Relaxed structures: P6/mmm YbSi2(11-20) on R-3m Bi2Se3(0001)

1 cell of YbSi2(11-20) on 2 of Bi2Se3(0001), with [0001] along [1-210]; the film is strained by +3.8% and −1.0% in the plane and −2.7% along its normal. The learned potential PET-MAD placed the film on the substrate, for up to three pairs of terminations. DFT then relaxed up to 6 Å on each side of the interface, with the rest of the substrate held and the rest of the film rigid, and the same atoms of each slab alone.

The interface (12 Bi, 18 Se, 12 Si and 6 Yb atoms), relaxed in r2SCAN+rVV10:
48
Lattice="4.1476 0 0 0 7.1838 0 0 0 53.76" pbc="T T F"
Se 0.008 0.007 7.119
Se 2.082 3.599 7.119
Bi 2.08 1.204 8.658
Bi 0.006 4.795 8.658
Se 0.005 2.398 10.595
Se 2.079 5.99 10.595
Bi 0 0 12.514
Bi 2.074 3.592 12.514
Se 2.074 1.197 14.072
Se 0 4.789 14.072
Se 0 2.395 16.819
Se 2.074 5.986 16.819
Bi 0 0 18.378
Bi 2.074 3.592 18.378
Se 2.074 1.197 20.313
Se 0 4.789 20.313
Bi 0 2.395 22.249
Bi 2.074 5.986 22.249
Se 0 0 23.808
Se 2.074 3.592 23.808
Se 2.074 1.197 26.554
Se 0 4.789 26.554
Bi 0 2.395 28.113
Bi 2.074 5.986 28.113
Se 2.073 3.589 30.046
Se 4.146 0.006 30.093
Bi 2.072 1.16 31.996
Bi 4.146 4.791 31.959
Se 2.072 5.984 33.522
Se 4.146 2.386 33.581
Si 2.07 0.021 36.528
Yb 4.144 2.388 36.545
Si 2.07 4.744 36.528
Si 2.071 1.181 38.54
Si 2.071 3.584 38.541
Yb 4.144 5.975 38.517
Si 2.069 4.8 40.536
Si 2.067 7.147 40.535
Yb 4.144 2.382 40.578
Si 2.074 1.183 42.491
Si 2.068 3.585 42.494
Yb 4.142 5.98 42.492
Si 2.07 0.007 44.519
Yb 4.142 2.39 44.518
Si 2.064 4.776 44.515
Si 2.067 1.192 46.548
Si 2.069 3.597 46.543
Yb 4.144 5.984 46.545

The strained slab of P6/mmm YbSi2(11-20) alone (12 Si and 6 Yb atoms), relaxed in r2SCAN+rVV10:
18
Lattice="4.1476 0 0 0 7.1838 0 0 0 24" pbc="T T F"
Si 2.068 0.02 7.016
Si 2.068 4.741 7.017
Yb 4.143 2.379 7.159
Si 2.069 1.169 9.041
Si 2.068 3.588 9.04
Yb 4.142 5.97 9.021
Si 2.068 4.794 11.038
Si 2.066 7.138 11.035
Yb 4.142 2.375 11.075
Si 2.073 1.171 12.988
Si 2.066 3.573 12.991
Yb 4.141 5.968 12.989
Yb 4.141 2.378 15.014
Si 2.063 4.764 15.012
Si 2.068 7.178 15.016
Si 2.065 1.18 17.045
Si 2.068 3.585 17.04
Yb 4.142 5.972 17.042
